Relaxed structures from a DFT study of these cases:
- an O vacancy with added H near the interface of amorphous Al2O3 on amorphous InGaZnO4
- an O vacancy near the interface of amorphous Al2O3 on amorphous InGaZnO4

They can include metastable forms and reference structures, such as a clean host or a free molecule. Learned potentials proposed many of the starting structures, and made any amorphous part.

A periodic cell (Al52Ga20HIn20O157Zn20, charge +2, net moment 1 μB), relaxed in HSE06:
270
Lattice="11 0 0 0 11 0 0 0 25.6374" pbc="T T T"
O 7.616 9.517 0.21
O 0.263 9.949 0.212
Ga 8.305 3.812 0.318
In 2.577 4.002 0.464
O 5.677 7.283 0.575
Zn 6.911 0.249 0.713
Zn 3.495 0.593 0.663
In 3.588 7.6 1.018
O 1.447 7.748 1.031
Ga 5.676 5.372 1.077
O 8.975 5.385 1.067
In 9.429 9.109 1.082
O 5.814 3.281 1.207
O 3.83 5.476 1.193
In 10.973 6.176 1.154
O 3.046 2.266 1.609
O 9.078 2.723 1.602
Zn 10.989 2.934 1.631
O 3.342 9.848 1.553
O 0.38 0.996 1.725
Zn 1.468 9.683 1.822
O 0.938 4.519 2.155
O 5.802 0.325 2.338
O 9.682 7.561 2.517
O 8.794 10.61 2.468
Ga 5.809 2.144 2.592
O 6.371 5.633 2.835
Zn 8.444 5.847 2.938
O 4.307 7.747 3.037
Ga 10.363 0.321 3.088
Ga 2.84 2.068 3.418
Zn 8.855 2.893 3.521
O 0.407 9.75 3.468
In 4.27 9.917 3.455
O 1.086 6.757 3.648
O 7.171 2.083 3.819
O 4.592 2.701 3.886
Zn 5.011 4.716 3.989
Ga 1.367 4.914 3.952
Ga 10.762 7.999 3.96
O 2.883 0.379 4.07
O 9.305 4.591 4.246
Zn 2.903 7.153 4.241
In 7.38 10.947 4.157
O 1.621 3.047 4.327
In 6.014 7.382 4.293
O 6.02 9.433 4.411
O 10.111 1.49 4.473
O 3.221 5.217 4.551
O 7.898 6.946 4.994
Zn 1.617 10.218 5.023
O 2.979 8.867 5.107
Ga 5.696 2.443 5.52
O 6.177 4.243 5.513
O 8.765 10.098 5.487
Zn 0.135 3.004 5.663
O 10.638 8.146 5.744
O 0.87 4.961 5.866
In 8.249 5.05 5.942
O 6.569 0.918 5.952
O 5.052 6.88 6.115
In 2.793 4.094 6.384
In 9.78 0.574 6.473
O 4.132 2.37 6.591
In 8.657 8.271 6.577
Zn 0.284 6.577 6.726
O 0.831 10.776 6.718
In 3.868 8.343 6.926
O 9.744 2.629 7.024
Zn 2.73 0.986 7.125
O 1.495 2.581 7.167
O 4.144 10.44 7.298
Zn 5.639 5.44 7.376
O 9.391 6.344 7.357
O 1.743 7.735 7.603
In 6.358 10.865 7.69
O 7.431 4.46 7.763
O 7.065 8.866 7.828
Ga 0.829 9.344 7.909
O 3.999 4.541 8.014
O 8.443 0.452 8.126
In 8.084 2.579 8.475
Ga 4.416 2.754 8.556
O 10.136 9.08 8.627
O 6.084 1.921 8.663
In 0.255 3.04 8.801
Zn 8.546 5.536 8.99
O 4.196 8.371 9.026
O 3.315 1.218 9.127
Ga 3.877 10.271 9.188
O 5.927 6.148 9.267
O 1.972 9.806 9.353
O 10.948 1.139 9.596
O 9.434 3.806 9.604
Zn 2.271 7.634 9.569
In 6.289 8.175 9.65
O 5.671 10.444 9.817
In 9.36 10.917 9.945
O 1.702 3.906 9.985
Ga 9.998 7.907 10.116
Zn 1.646 0.531 10.17
O 8.345 7.057 10.219
Ga 4.706 5.315 10.34
O 4.536 3.455 10.373
O 0.509 6.946 10.384
Zn 6.127 1.303 10.592
O 8.088 1.484 10.59
O 3.226 6.45 10.764
Ga 2.879 3.012 11.165
O 9.775 9.376 11.282
In 9.229 2.85 11.636
In 1.25 5.356 11.569
O 2.199 1.415 11.751
Zn 7.556 6.232 11.942
O 5.887 8.501 11.911
O 3.378 9.375 11.919
O 5.456 5.936 12.014
Ga 4.226 7.545 11.981
O 10.986 3.697 12.146
O 5.258 1.293 12.307
O 8.144 4.476 12.397
Zn 4.99 10.384 12.41
O 2.84 4.244 12.501
O 10.168 1.186 12.838
Ga 1.001 1.281 13.123
Ga 9.799 8.873 13.052
O 8.29 7.718 13.177
Zn 4.321 4.96 13.389
Ga 2.277 9.088 13.382
O 3.292 7.313 13.529
O 0.55 8.227 13.454
O 0.643 5.551 13.671
Ga 6.674 8.408 13.713
Ga 5.899 2.114 13.789
O 7.744 2.202 13.878
Al 0.06 3.94 13.888
O 6.247 10.162 14.041
O 1.5 10.733 13.978
Al 7.856 4.029 14.069
O 5.871 3.949 14.151
O 1.069 2.594 14.394
O 9.49 9.912 14.513
Al 0.667 6.918 14.679
In 9.312 1.05 14.761
O 9.555 3.786 14.835
O 7.55 5.502 15.062
O 5.739 7.553 15.155
O 3.044 9.164 15.174
Al 3.671 7.444 15.337
O 4.126 5.628 15.377
O 5.318 1.411 15.452
O 10.195 7.185 15.598
Al 6.215 10.882 15.639
Al 5.845 5.381 15.674
Al 1.88 10.381 15.709
O 1.99 6.701 15.785
Al 9.795 8.924 15.933
O 3.088 3.323 15.985
Al 8.638 6.45 16.113
O 7.868 0.255 16.173
Al 1.416 2.474 16.167
Al 2.515 5 16.174
O 2.238 0.927 16.392
O 8.181 8.215 16.36
O 0.381 9.618 16.448
O 10.551 1.822 16.483
O 0.737 4.209 16.472
Al 4.567 2.623 16.566
Al 9.887 3.547 16.679
Al 6.457 8.101 16.843
O 5.549 9.715 16.762
O 5.733 3.957 16.863
O 8.11 2.788 17.174
O 8.986 5.088 17.216
O 6.698 6.27 17.297
O 4.004 7.641 17.296
Al 7.311 4.296 17.598
Al 7.98 1.137 17.677
Al 4.205 9.302 17.803
O 2.686 10.077 17.789
O 2.618 5.191 17.939
O 4.266 1.75 18.113
Al 2.578 0.932 18.244
O 1.547 2.469 18.192
Al 0.931 9.495 18.155
Al 2.776 6.866 18.348
Al 1.147 4.272 18.519
O 6.607 0.504 18.599
O 10.284 3.432 18.552
O 1.342 7.843 18.58
Al 10.874 1.747 18.676
O 6.696 8.4 18.651
O 9.3 0.788 18.781
O 10.225 9.055 18.792
O 0.801 0.138 18.871
O 0.125 5.665 18.993
Al 7.222 6.706 19.071
Al 9.453 4.967 19.217
O 8.94 6.763 19.242
O 7.466 4.69 19.318
Al 10.659 7.348 19.286
Al 5.36 1.484 19.467
O 4.613 9.382 19.583
Al 9.275 10.241 19.607
Al 6.468 9.923 19.722
O 3.551 6.759 19.951
O 3.002 0.647 20.139
O 1.888 4.224 20.33
O 6.032 6.369 20.358
O 0.361 1.842 20.541
O 6.054 2.807 20.461
Al 1.26 0.232 20.642
Al 4.985 7.772 20.598
O 5.718 0.359 20.836
Al 6.18 4.62 20.787
O 1.879 9.515 20.848
O 9.697 4.67 20.971
Al 2.97 5.469 21.006
Al 3.643 10.156 21.032
O 10.861 7.416 21.056
H 10.049 0.733 21.16
O 6.561 8.85 21.225
O 9.894 10.759 21.234
Al 1.273 3.021 21.442
O 4.375 4.525 21.635
Al 6.676 1.671 21.788
Al 0.001 5.704 21.78
Al 1.342 8.095 21.766
O 3.958 8.504 21.869
O 1.813 6.357 22.043
O 8.278 2.384 22.255
O 7.135 4.832 22.347
Al 8.829 4.222 22.44
O 0.971 0.28 22.457
O 2.612 2.415 22.502
O 0.462 4.019 22.623
Al 7.28 9.447 22.685
O 3.833 10.919 22.763
Al 4.106 3.283 22.876
O 7.088 0.206 23
Al 10.483 10.27 22.97
O 5.503 2.162 23.086
O 9.784 5.902 23.126
O 8.989 9.093 23.073
Al 2.396 0.804 23.269
O 0.597 8.803 23.274
O 5.039 6.587 23.509
Al 4.246 8.101 23.53
Al 5.357 0.206 23.635
Al 6.531 5.8 23.71
Al 9.329 7.449 23.782
Al 8.658 1.754 23.89
O 5.732 9.255 23.924
O 7.587 7.202 24.139
O 9.978 0.588 24.195
O 9.298 3.559 24.209
Al 0.086 3.981 24.32
O 4.089 3.494 24.63
O 2.914 8.278 24.649
O 2.095 0.563 24.934
Al 1.065 8.456 24.999
Al 5.686 2.695 25.108
O 6.657 4.674 25.113
O 7.455 2.022 25.177
O 1.007 5.181 25.189
Al 6.62 8.267 25.19
O 5.179 0.851 25.273
O 0.562 2.619 25.327
O 10.267 7.681 25.262
Al 0.418 0.798 25.522

A periodic cell (Al52Ga20HIn20O157Zn20, charge +1), relaxed in HSE06:
270
Lattice="11 0 0 0 11 0 0 0 25.6374" pbc="T T T"
O 7.578 9.474 0.214
O 0.261 9.9 0.199
Ga 8.294 3.753 0.295
In 2.577 3.955 0.472
O 5.65 7.208 0.536
Zn 6.896 0.229 0.655
Zn 3.545 0.555 0.66
Ga 5.673 5.329 1.045
In 3.566 7.537 1.036
O 8.95 5.335 1.054
O 1.398 7.705 1.078
In 9.403 9.074 1.05
O 5.837 3.248 1.167
O 3.822 5.414 1.243
In 10.945 6.127 1.154
O 3.057 2.221 1.624
O 9.086 2.687 1.6
Zn 10.994 2.879 1.609
O 3.334 9.813 1.562
O 0.388 0.945 1.712
Zn 1.457 9.648 1.805
O 0.915 4.47 2.174
O 5.795 0.3 2.309
O 9.662 7.526 2.506
O 8.803 10.563 2.473
Ga 5.809 2.12 2.557
O 6.363 5.599 2.824
Zn 8.425 5.801 2.919
O 4.295 7.712 3.044
Ga 10.369 0.285 3.079
Ga 2.848 2.027 3.427
In 4.263 9.886 3.449
Zn 8.86 2.859 3.511
O 0.411 9.716 3.474
O 1.071 6.714 3.678
O 7.167 2.053 3.798
O 4.603 2.672 3.872
Ga 10.751 7.968 3.941
Zn 5.002 4.684 3.965
Ga 1.356 4.873 3.96
O 2.895 0.349 4.11
In 7.378 10.916 4.124
O 9.296 4.559 4.243
Zn 2.888 7.118 4.243
In 6.005 7.344 4.279
O 1.643 3.01 4.358
O 6.018 9.401 4.396
O 10.119 1.454 4.473
O 3.217 5.185 4.554
O 7.885 6.908 4.985
Zn 1.607 10.179 5.031
O 2.968 8.828 5.114
Ga 5.705 2.415 5.497
O 6.176 4.217 5.505
O 8.743 10.074 5.489
Zn 0.145 2.961 5.679
O 10.621 8.114 5.731
O 6.583 0.892 5.935
O 0.865 4.923 5.881
In 8.244 5.016 5.938
O 5.056 6.852 6.117
In 2.797 4.055 6.376
In 9.77 0.541 6.471
In 8.64 8.23 6.542
O 4.145 2.339 6.583
Zn 0.278 6.554 6.719
O 0.818 10.74 6.727
In 3.862 8.308 6.923
O 9.748 2.599 7.033
Zn 2.751 0.957 7.116
O 1.505 2.549 7.194
O 4.156 10.406 7.288
Zn 5.641 5.411 7.375
O 9.383 6.322 7.356
O 1.724 7.714 7.622
In 6.381 10.827 7.661
O 7.434 4.437 7.769
O 7.07 8.824 7.803
Ga 0.825 9.329 7.942
O 4.004 4.51 8.004
O 8.453 0.425 8.142
In 8.097 2.559 8.488
Ga 4.43 2.731 8.553
O 6.094 1.892 8.652
O 10.153 9.085 8.71
In 0.255 3.029 8.822
Zn 8.55 5.528 8.999
O 4.203 8.334 9.015
O 3.349 1.185 9.121
Ga 3.896 10.234 9.178
O 5.941 6.122 9.277
O 1.993 9.793 9.361
O 10.975 1.125 9.612
O 9.431 3.795 9.624
Zn 2.275 7.614 9.584
In 6.302 8.151 9.636
O 5.707 10.38 9.783
O 1.687 3.925 10.006
In 9.389 10.907 9.975
Zn 1.688 0.531 10.165
O 8.347 7.055 10.244
Ga 10 7.919 10.201
O 4.537 3.449 10.372
Ga 4.722 5.306 10.365
O 0.513 6.954 10.436
Zn 6.15 1.234 10.547
O 8.101 1.475 10.591
O 3.24 6.439 10.774
Ga 2.883 3.045 11.174
O 9.75 9.384 11.366
In 1.237 5.355 11.607
O 2.198 1.451 11.739
In 9.189 2.839 11.695
O 3.39 9.354 11.876
O 5.461 5.93 12.038
Zn 7.562 6.257 11.977
Ga 4.241 7.517 12.003
O 5.906 8.481 11.965
O 5.285 1.204 12.242
O 10.96 3.692 12.181
O 8.153 4.506 12.434
Zn 5.012 10.321 12.404
O 2.852 4.272 12.518
O 10.146 1.15 12.849
Ga 0.969 1.326 13.084
O 8.31 7.733 13.246
Ga 9.801 8.924 13.164
Ga 2.287 9.099 13.346
Zn 4.374 4.894 13.44
O 3.279 7.357 13.542
O 0.556 8.255 13.468
Ga 5.955 2.024 13.7
O 0.604 5.576 13.696
O 7.8 2.181 13.847
Ga 6.696 8.418 13.777
Al 0.003 3.969 13.922
O 1.528 10.767 13.895
O 5.88 3.824 14.029
Al 7.768 4.042 14.09
O 6.249 10.165 14.084
O 1.018 2.61 14.386
Al 0.661 6.957 14.693
O 9.523 9.906 14.674
In 9.304 1.023 14.815
O 9.498 3.846 14.875
O 7.477 5.562 15.063
O 5.737 7.602 15.239
O 3.084 9.23 15.152
O 5.326 1.438 15.386
O 4.144 5.69 15.374
Al 3.647 7.504 15.351
Al 1.917 10.462 15.609
O 10.236 7.218 15.677
Al 6.175 10.909 15.673
Al 5.844 5.699 15.846
O 1.99 6.738 15.783
O 3.091 3.385 15.904
Al 1.42 2.5 16.138
Al 8.665 6.467 16.056
O 7.811 0.278 16.235
Al 2.518 5.042 16.156
Al 9.845 8.946 16.174
O 2.311 0.981 16.316
O 8.18 8.208 16.343
Al 4.644 2.765 16.417
O 0.507 9.672 16.392
O 10.543 1.833 16.478
O 0.735 4.216 16.466
Al 9.849 3.549 16.694
O 5.768 4.105 16.78
O 5.514 9.745 16.813
Al 6.522 8.219 16.937
O 8.072 2.785 17.217
O 8.926 5.118 17.214
O 3.937 7.693 17.321
O 6.628 6.402 17.392
Al 7.297 4.299 17.623
Al 7.862 1.143 17.761
O 2.614 5.207 17.924
Al 4.172 9.332 17.866
O 2.705 10.221 17.862
O 4.388 1.948 17.959
Al 2.796 1.087 18.138
Al 1.016 9.545 18.082
O 1.545 2.423 18.158
Al 2.753 6.875 18.376
O 10.094 8.982 18.398
O 10.293 3.454 18.541
Al 1.125 4.289 18.486
O 1.363 7.923 18.592
O 6.497 0.471 18.66
Al 10.859 1.758 18.702
O 6.82 8.52 18.716
O 9.219 0.847 18.816
O 0.096 5.712 18.848
O 0.51 10.994 18.986
Al 7.215 6.777 19.135
Al 9.45 5.003 19.224
Al 10.665 7.375 19.231
O 7.46 4.711 19.332
O 8.936 6.786 19.35
Al 5.169 1.459 19.524
Al 9.682 10.315 19.506
O 4.592 9.328 19.642
Al 6.406 9.949 19.786
O 3.444 0.793 19.898
O 3.485 6.767 19.988
O 1.839 4.261 20.3
O 5.971 6.385 20.342
H 8.074 10.137 20.439
O 0.443 1.864 20.495
O 5.996 2.802 20.453
Al 4.897 7.753 20.744
Al 0.836 0.148 20.813
Al 6.154 4.619 20.771
O 1.941 9.724 20.842
O 5.767 0.341 20.918
O 9.77 4.681 20.951
Al 2.942 5.456 21.028
O 0.053 7.452 20.968
Al 3.658 10.306 20.981
O 10.243 10.368 21.158
O 6.373 8.796 21.342
Al 1.29 3.029 21.436
O 4.358 4.535 21.614
Al 1.567 8.15 21.749
Al 6.649 1.71 21.798
Al 0.053 5.758 21.792
O 3.694 8.45 21.936
O 1.839 6.329 22.113
O 8.28 2.372 22.241
Al 7.617 9.643 22.189
O 7.164 4.849 22.296
Al 8.857 4.219 22.403
O 2.652 2.427 22.466
O 0.95 0.382 22.585
O 0.483 4.015 22.628
O 3.86 10.973 22.717
Al 4.123 3.312 22.876
Al 10.544 10.207 22.948
O 7.103 0.144 23.026
O 9.034 9.047 23.026
O 5.582 2.313 23.109
O 9.778 5.924 23.074
Al 2.438 0.841 23.293
O 0.706 8.802 23.26
O 5.037 6.566 23.399
Al 4.163 8.032 23.581
Al 6.529 5.786 23.672
Al 5.375 10.961 23.671
Al 9.27 7.423 23.781
Al 8.676 1.717 23.861
O 5.427 9.216 24.147
O 9.956 0.521 24.202
O 9.315 3.546 24.187
O 7.565 7.157 24.174
Al 0.099 3.928 24.314
O 4.05 3.478 24.636
O 2.844 8.109 24.711
O 2.14 0.534 24.955
Al 5.706 2.683 25.021
Al 1.04 8.382 24.997
O 6.632 4.626 25.057
Al 6.556 8.258 25.144
O 5.198 0.838 25.214
O 7.488 1.998 25.167
O 0.989 5.13 25.212
O 10.255 7.648 25.232
O 0.571 2.562 25.312
Al 0.43 0.739 25.491

A periodic cell (Al52Ga20In20O158Zn20), relaxed in r2SCAN:
270
Lattice="11 0 0 0 11 0 0 0 25.6374" pbc="T T T"
Al 0.389 1.044 0.019
O 7.515 9.538 0.227
O 10.987 10.076 0.157
Ga 8.451 3.582 0.443
O 5.653 7.227 0.395
Zn 3.539 0.523 0.615
In 2.605 3.89 0.586
Zn 6.767 0.2 0.77
O 1.445 7.643 0.885
Ga 5.699 5.348 0.974
O 8.818 5.239 1.131
In 3.647 7.568 1.083
O 5.867 3.329 1.178
O 3.839 5.421 1.222
In 9.288 9.094 1.161
In 10.793 6.218 1.281
Zn 1.345 9.546 1.508
O 3.259 9.787 1.517
O 3.224 2.155 1.695
O 9.295 2.565 1.714
O 0.524 1.03 1.82
O 1.023 4.664 2.027
Zn 0.135 2.958 2.099
O 5.626 0.331 2.355
Ga 5.598 2.172 2.541
O 8.717 10.656 2.474
O 9.557 7.516 2.614
O 6.329 5.679 2.782
Zn 8.328 5.803 3.011
Ga 10.341 0.318 3.05
O 4.306 7.754 3.071
O 0.37 9.706 3.333
Ga 2.784 2.043 3.483
In 4.168 9.935 3.481
Zn 8.762 2.85 3.579
O 1.046 6.805 3.596
O 7.037 2.118 3.73
O 4.501 2.781 3.926
Ga 1.347 4.973 3.92
O 1.317 3.035 3.987
Zn 4.998 4.786 3.951
Ga 10.704 8.021 3.992
O 9.346 4.551 4.222
In 7.33 10.981 4.173
O 2.848 0.426 4.279
Zn 2.879 7.155 4.264
In 6.031 7.418 4.337
O 10.041 1.455 4.471
O 3.175 5.201 4.532
O 5.94 9.481 4.48
O 7.916 6.923 5.027
Zn 1.487 10.169 4.981
O 2.905 8.87 5.1
Ga 5.703 2.518 5.486
O 6.194 4.313 5.478
O 8.729 10.077 5.482
Zn 0.104 3.031 5.612
O 0.86 4.979 5.822
O 10.681 8.188 5.785
O 6.615 1.016 5.953
In 8.313 5.012 5.973
O 4.988 6.852 6.111
In 9.761 0.58 6.471
In 2.803 4.236 6.487
O 4.135 2.468 6.586
In 8.664 8.276 6.621
O 0.82 10.794 6.711
Zn 0.296 6.58 6.764
In 3.844 8.361 6.924
Zn 2.736 1.003 6.984
O 9.717 2.7 6.996
O 1.493 2.622 7.067
O 4.155 10.472 7.283
Zn 5.679 5.477 7.369
O 9.422 6.335 7.392
O 1.741 7.722 7.623
In 6.34 10.887 7.652
O 7.404 4.475 7.788
O 7.013 8.883 7.814
Ga 0.798 9.341 7.887
O 8.422 0.462 8.131
O 4.04 4.601 8.129
In 8.072 2.589 8.476
Ga 4.403 2.747 8.536
O 6.06 1.898 8.626
O 10.108 9.079 8.65
In 0.237 3.093 8.752
Zn 8.524 5.558 9.019
O 4.182 8.393 9.032
O 3.267 1.251 9.061
Ga 3.837 10.303 9.178
O 5.969 6.164 9.283
O 1.939 9.829 9.34
O 10.882 1.202 9.583
O 9.411 3.844 9.63
Zn 2.279 7.685 9.598
In 6.29 8.204 9.653
O 5.578 10.48 9.939
O 1.755 3.886 9.957
In 9.322 10.921 9.975
Zn 1.597 0.597 10.067
Ga 10.012 7.924 10.164
Ga 4.703 5.288 10.273
O 8.349 7.08 10.258
O 4.607 3.404 10.389
O 0.535 6.966 10.401
Zn 6.069 1.403 10.563
O 8.028 1.518 10.601
O 3.228 6.417 10.745
Ga 2.933 2.994 11.167
O 9.802 9.39 11.349
In 1.301 5.337 11.52
In 9.178 2.876 11.645
O 2.21 1.397 11.688
O 3.388 9.302 11.819
Zn 7.54 6.243 11.918
O 5.904 8.479 11.928
O 5.456 5.91 12.015
Ga 4.238 7.475 11.985
O 10.993 3.661 12.104
Zn 5.028 10.351 12.141
O 5.22 1.256 12.286
O 2.903 4.235 12.509
O 8.152 4.534 12.483
O 10.146 1.139 12.805
Ga 0.972 1.317 13.023
Ga 9.841 8.904 13.128
O 8.335 7.721 13.239
Ga 2.329 9.12 13.308
Zn 4.419 4.88 13.439
O 0.617 8.259 13.423
O 3.288 7.337 13.549
O 0.675 5.548 13.614
Ga 5.955 2.037 13.725
Ga 6.713 8.463 13.657
Al 0.037 3.96 13.829
O 7.809 2.194 13.884
O 1.575 10.783 13.879
O 6.237 10.19 14.042
O 5.886 3.824 14.116
Al 7.772 4.056 14.136
O 1.081 2.624 14.32
Al 0.752 6.929 14.59
O 9.632 9.868 14.668
In 9.313 0.964 14.761
O 9.561 3.939 14.843
O 7.455 5.55 15.21
O 5.782 7.649 15.178
O 3.163 9.246 15.151
Al 3.634 7.499 15.357
O 5.348 1.491 15.469
O 4.198 5.72 15.46
O 10.35 7.157 15.609
Al 1.979 10.472 15.575
Al 6.136 10.929 15.619
O 2.002 6.705 15.765
O 3.119 3.394 15.9
Al 5.858 5.834 16.036
Al 8.804 6.415 15.995
Al 1.453 2.446 16.068
Al 9.999 8.88 16.146
O 7.785 0.183 16.175
Al 2.543 5.039 16.192
O 2.393 0.963 16.335
O 10.604 1.785 16.332
O 8.315 8.166 16.275
O 0.64 9.639 16.386
Al 4.681 2.856 16.474
O 0.776 4.136 16.525
Al 9.934 3.487 16.631
Al 6.644 8.337 16.636
O 5.811 4.225 16.947
O 5.594 9.753 16.858
O 8.141 2.722 16.952
O 8.987 5.095 17.204
O 3.872 7.692 17.351
Al 7.839 1.144 17.629
Al 7.443 4.173 17.571
O 6.541 6.85 17.574
Al 4.215 9.31 17.882
O 4.327 2.094 18.032
O 2.615 5.158 17.967
O 2.741 10.21 17.969
Al 1.064 9.488 18.111
Al 2.83 1.068 18.186
O 10.179 8.8 18.166
O 1.494 2.271 18.267
O 10.291 3.331 18.529
Al 1.126 4.173 18.494
Al 2.818 6.808 18.48
O 6.458 0.721 18.642
O 9.181 0.71 18.633
O 1.425 7.868 18.706
Al 10.82 1.61 18.81
O 0.114 5.627 18.87
O 7.633 9.216 18.926
Al 9.302 10.016 19.144
O 0.387 10.812 19.092
Al 9.463 4.912 19.207
Al 10.683 7.292 19.172
O 7.735 4.273 19.276
O 8.924 6.717 19.304
Al 7.296 7.295 19.262
Al 5.127 1.601 19.58
O 4.822 9.414 19.558
Al 6.403 10.251 19.772
O 3.526 0.742 19.938
O 6.033 6.136 20.033
O 3.512 6.562 20.103
O 1.727 4.1 20.312
O 5.904 2.93 20.534
Al 6.557 4.565 20.553
O 0.217 1.665 20.666
O 1.793 9.652 20.942
Al 3.578 10.176 20.937
O 9.566 10.263 20.934
Al 0.366 10.881 20.945
O 5.927 0.513 20.982
O 9.769 4.677 20.963
Al 4.969 7.226 21.011
O 10.89 7.489 20.952
O 6.772 7.955 21.007
Al 2.801 5.285 21.103
O 6.914 9.357 21.384
Al 1.124 2.913 21.475
Al 6.693 1.881 21.825
Al 10.957 5.776 21.763
Al 1.36 8.105 21.777
O 3.894 8.54 21.755
O 4.019 4.418 21.926
O 1.71 6.327 22.07
O 7.232 4.89 22.198
Al 8.347 10.027 22.238
O 8.304 2.519 22.284
O 2.417 2.187 22.494
Al 8.912 4.272 22.491
O 0.435 4.015 22.658
O 3.794 10.905 22.715
O 0.689 10.952 22.731
O 5.143 6.707 22.78
Al 3.906 3.076 22.959
O 7.412 0.325 23.106
O 5.486 2.142 23.123
O 9.745 5.974 23.082
Al 2.255 0.6 23.268
Al 4.301 8.137 23.412
O 9.294 9.137 23.395
Al 6.454 5.802 23.503
O 0.824 8.43 23.506
Al 5.426 0.114 23.577
Al 8.612 1.724 23.891
Al 9.205 7.395 23.924
O 5.482 9.31 24.042
Al 10.812 9.97 23.984
O 7.465 7.186 24.058
O 9.355 3.647 24.283
O 10.016 0.83 24.428
Al 0.116 4.1 24.363
O 3.151 7.637 24.579
O 3.914 3.26 24.701
Al 1.431 7.279 24.748
O 6.275 4.665 24.837
O 2.007 0.556 24.976
O 0.917 5.559 24.972
Al 5.683 2.779 25.051
Al 6.568 8.339 25.079
O 5.237 0.829 25.231
O 7.473 2.152 25.209
O 0.748 2.883 25.478
O 9.947 7.56 25.476
